Relaxed surfaces of VHf3B8 (P6/mmm)

Miller indices refer to the conventional cell with roughly a = 3.1 Å, c = 13.5 Å. A slab's termination, or an adsorbate's site, needn't be the most stable one. Unless it was free, the lattice is the bulk crystal's, which may come from another functional.

A (10-14) slab (40 B, 15 Hf and 5 V atoms), relaxed in r2SCAN:
60
Lattice="3.1024 0 0 0 17.2202 0 0 0 24.3363" pbc="T T F"
B 0 5.094 7.607
B 1.551 0.561 7.661
B 1.551 9.559 7.671
Hf 0 2.465 7.902
Hf 1.551 6.941 7.872
B 0 13.933 7.901
Hf 0 11.409 8.011
B 1.551 4.46 8.105
B 0 8.919 8.148
B 0 0.002 8.157
B 1.551 13.304 8.23
V 1.551 15.52 8.246
B 1.551 3.313 9.64
B 0 7.74 9.631
B 0 16.151 9.72
B 1.551 12.173 9.786
Hf 0 5.233 10.027
Hf 1.551 0.833 10.087
Hf 1.551 9.683 10.092
V 0 13.88 10.17
B 1.551 7.172 10.331
B 0 2.758 10.355
B 1.551 15.586 10.42
B 0 11.602 10.465
B 0 1.662 11.842
B 1.551 6.058 11.79
B 1.551 14.467 11.792
B 0 10.485 11.873
Hf 0 7.981 12.14
Hf 1.551 3.58 12.168
V 1.551 12.19 12.168
Hf 0 16.398 12.197
B 1.551 1.101 12.546
B 0 5.498 12.494
B 1.551 9.912 12.544
B 0 13.894 12.463
B 1.551 8.793 13.916
B 0 12.778 13.871
B 0 4.401 13.982
B 1.551 17.207 14.005
Hf 1.551 6.327 14.249
V 0 10.5 14.166
Hf 1.551 14.697 14.245
Hf 0 1.926 14.309
B 0 8.229 14.616
B 1.551 12.206 14.55
B 1.551 3.846 14.696
B 0 16.64 14.705
V 1.551 8.86 16.091
B 1.551 11.075 16.106
B 1.551 2.699 16.231
B 0 7.157 16.179
B 0 15.461 16.188
Hf 0 12.97 16.325
Hf 0 4.694 16.434
B 0 10.446 16.435
Hf 1.551 0.219 16.464
B 0 2.065 16.729
B 1.551 6.598 16.676
B 1.551 14.821 16.665

A (11-28) slab (72 B, 27 Hf and 9 V atoms), relaxed in r2SCAN:
108
Lattice="5.3736 0 0 0 18.304 0 0 0 24.3822" pbc="T T F"
Hf 2.687 3.414 7.599
B 1.853 5.827 7.643
B 3.521 5.827 7.643
Hf 2.687 8.151 7.592
B 1.859 1.038 7.657
B 3.515 1.038 7.657
B 1.849 10.553 7.72
B 3.524 10.553 7.72
Hf 2.687 12.837 7.746
B 1.839 15.203 7.942
B 3.534 15.203 7.942
V 2.687 17.199 7.971
B 0.898 4.686 8.586
B 4.475 4.686 8.586
Hf 0 7.041 8.646
B 0.898 9.398 8.638
B 4.475 9.398 8.638
B 0.89 18.275 8.623
B 4.484 18.275 8.623
Hf 0 2.334 8.671
Hf 0 11.756 8.774
B 0.883 14.068 8.78
B 4.49 14.068 8.78
V 0 16.167 8.923
B 1.793 3.65 9.845
B 3.581 3.65 9.845
Hf 2.687 1.317 9.942
Hf 2.687 5.985 9.909
B 1.792 8.345 9.854
B 3.582 8.345 9.854
B 1.787 17.297 9.917
B 3.587 17.297 9.917
Hf 2.687 10.698 9.991
B 1.792 13.031 10.006
B 3.582 13.031 10.006
V 2.687 15.151 10.043
Hf 0 0.258 11.037
B 0.89 2.599 11.013
B 4.484 2.599 11.013
Hf 0 4.921 10.996
B 0.892 7.275 10.991
B 4.482 7.275 10.991
Hf 0 9.618 11.035
B 0.889 16.233 11.017
B 4.485 16.233 11.017
B 0.89 11.961 11.117
B 4.484 11.961 11.117
V 0 14.108 11.074
B 1.786 15.18 12.134
B 3.588 15.18 12.134
B 1.787 1.559 12.207
B 3.586 1.559 12.207
Hf 2.687 3.894 12.191
B 1.787 6.228 12.175
B 3.586 6.228 12.175
Hf 2.687 8.569 12.186
B 1.786 10.911 12.248
B 3.588 10.911 12.248
V 2.687 13.046 12.191
Hf 2.687 17.522 12.196
Hf 0 7.529 13.345
V 0 11.983 13.308
B 0.89 14.13 13.265
B 4.484 14.13 13.265
Hf 0 16.473 13.347
B 0.892 0.512 13.391
B 4.482 0.512 13.391
Hf 0 2.866 13.386
B 0.89 5.188 13.369
B 4.484 5.188 13.369
B 0.889 9.858 13.365
B 4.485 9.858 13.365
V 2.687 10.94 14.339
Hf 2.687 6.47 14.44
B 1.792 13.06 14.376
B 3.582 13.06 14.376
Hf 2.687 15.393 14.392
Hf 2.687 1.802 14.473
B 1.793 4.137 14.537
B 3.581 4.137 14.537
B 1.787 8.794 14.465
B 3.587 8.794 14.465
B 1.792 17.746 14.528
B 3.582 17.746 14.528
V 0 9.924 15.459
B 0.883 12.023 15.602
B 4.49 12.023 15.602
Hf 0 14.335 15.608
Hf 0 0.746 15.736
Hf 0 5.453 15.711
B 0.898 16.693 15.745
B 4.475 16.693 15.745
B 0.898 3.101 15.796
B 4.475 3.101 15.796
B 0.89 7.816 15.759
B 4.484 7.816 15.759
V 2.687 8.892 16.411
B 1.839 10.888 16.44
B 3.534 10.888 16.44
Hf 2.687 13.254 16.637
B 1.853 1.961 16.739
B 3.521 1.961 16.739
B 1.859 6.75 16.725
B 3.515 6.75 16.725
B 1.849 15.538 16.662
B 3.524 15.538 16.662
Hf 2.687 4.373 16.783
Hf 2.687 17.94 16.79

A (10-13) slab (40 B, 15 Hf and 5 V atoms), relaxed in r2SCAN with the first 21 atoms held:
60
Lattice="3.1024 0 0 1.5512 15.6845 0 0 0 26.5217" pbc="T T F"
B 3.102 10.98 11.339
Hf 1.551 12.92 11.457
B 3.102 14.89 11.594
B 1.551 7.042 12.112
V 3.102 8.781 12.11
B 1.551 10.519 12.107
B 3.102 2.671 12.626
Hf 1.551 4.641 12.762
B 3.102 6.582 12.88
B 3.102 13.97 13.13
Hf 3.102 0.248 13.262
B 1.551 2.211 13.394
B 1.551 9.599 13.644
Hf 3.102 11.539 13.762
B 1.551 13.509 13.898
B 3.102 5.661 14.417
V 1.551 7.4 14.415
B 3.102 9.139 14.412
B 1.551 1.291 14.931
Hf 3.102 3.261 15.067
B 1.551 5.201 15.185
B 1.551 9.86 7.636
V 3.102 11.374 7.778
B 3.102 5.539 8.083
Hf 1.551 7.395 8.141
B 3.102 9.293 8.127
B 1.551 1.18 8.581
Hf 3.102 3.034 8.632
B 1.551 4.991 8.656
B 1.551 12.375 9.026
B 3.102 0.617 9.158
Hf 3.102 14.362 9.168
B 3.102 8.4 9.781
B 3.102 11.924 9.823
V 1.551 10.151 9.873
B 1.551 4.047 10.282
Hf 3.102 6.017 10.468
B 1.551 7.949 10.541
B 1.551 15.358 10.812
Hf 1.551 1.628 10.973
B 3.102 3.584 11.052
B 1.551 12.603 15.475
Hf 3.102 14.559 15.553
B 3.102 0.841 15.735
B 3.102 8.236 15.991
Hf 1.551 10.172 16.056
B 3.102 12.136 16.246
V 3.102 6.019 16.626
B 1.551 4.267 16.781
B 1.551 7.766 16.762
Hf 1.551 1.893 17.375
B 1.551 15.576 17.368
B 3.102 3.822 17.462
B 3.102 11.189 17.858
Hf 1.551 13.16 17.901
B 3.102 15 17.939
B 1.551 6.82 18.347
Hf 3.102 8.798 18.397
B 1.551 10.639 18.445
B 3.102 6.402 18.678

A (0001) slab (8 B, 3 Hf and 1 V atoms), relaxed in r2SCAN with the first 4 atoms held:
12
Lattice="3.1024 0 0 -1.5512 2.6868 0 0 0 26.7294" pbc="T T F"
Hf 0 0 12.206
B 1.551 0.896 13.966
B 0 1.791 13.966
Hf 0 0 15.718
B 1.551 0.896 7.511
B 0 1.791 7.511
V 0 0 9.004
B 1.551 0.896 10.475
B 0 1.791 10.475
B 1.551 0.896 17.472
B 0 1.791 17.472
Hf 0 0 19.16
